Crystal record: Hf3MoC2N2 (R-3m)

Hf3MoC2N2 was built from Zr3TaC2N2 (R-3m; itself a constructed crystal) by replacing Zr by Hf, then replacing Ta by Mo.

Method
VASP relaxed the cell in r2SCAN, with PBE PAW potentials (C, N, Mo_sv, Hf_pv), a 520 eV cutoff, Gaussian smearing of 0.1 eV. That geometry also served for RPA@r2SCAN (VASP). A copy was also relaxed with the machine-learned potential PET-OMat-S.

Computing times, on virtual CPUs of a shared AMD EPYC server
Method | k-points | One run
r2SCAN (VASP) | 14×14×14 | not given
MS-B86bl (VASP) | 14×14×14 | not given
RPA@r2SCAN (VASP) | n/a | not given
PET-OMat-S | n/a | under 1 s on 1 CPU
PBEsol+DMFT (w2dynamics) | 12×12×12 | 15 min on 8 CPUs
One run is the wall time to compute the 8-atom cell from scratch, at fixed geometry with those k-points, plus any analysis of its bands, orbitals and charges, which differs between methods. The RPA's time for a cell covers about twenty starts of its program, on the primitive cell and several k-meshes, which count as one run. DMFT's k-points and times are for primitive cells, which can have fewer atoms, and one run covers its bands and all the iterations of its loop.

The formation energy's elemental references include diamond-cubic C. The RPA's numerical error is about 5 meV per atom in a crystal with a clear gap and 15 in one without, or at times three times that, so it doesn't resolve smaller differences. The density of states is a broadened average over interpolated bands, and can be 20% or more from the value at the Fermi level itself. A review of the runs doubts the density of states, as the k-mesh, or the interpolation on it, may be too coarse.

Structure
The crystal is trigonal (R-3m). Its primitive cell in POSCAR format:
Hf3MoC2N2
1.0
3.1914 0 0
1.5957 2.7639 0
-1.5957 -0.9213 10.3663
C N Hf Mo
2 2 3 1
Direct
0.1265 0.1265 0.3794
0.8735 0.8735 0.6206
0.375 0.375 0.125
0.625 0.625 0.875
0 0 0
0.2468 0.2468 0.7403
0.7532 0.7532 0.2597
0.5 0.5 0.5

Properties
Property | Method and value
Formation energy (eV/atom) | r2SCAN gives −1.321, RPA@r2SCAN gives −1.175, PET-OMat-S gives −1.186
Volume per atom (Å³) | r2SCAN gives 11.43, PET-OMat-S gives 11.56
Bulk modulus (GPa) | PET-OMat-S gives 258
Density of states at E_F (states/eV per atom) | r2SCAN gives 0.27

It has no band gap in r2SCAN, and the states at the Fermi level are mainly Hf d and Mo d. Dynamical mean-field theory (PBEsol+DMFT in w2dynamics; U = 3.7 eV and J = 0.53 eV on Mo d; a static U of 6 eV on N p) describes the paramagnet at 600 K. Such results depend on U and J, and some true Mott insulators stay metals. The paramagnet is a Fermi liquid. It has a mass enhancement of 1.1 and no large unscreened d moment.

Stability
At 0 K, PET-OMat-S finds it unstable, with imaginary vibration in a supercell of 32 atoms (down to 113i cm⁻¹).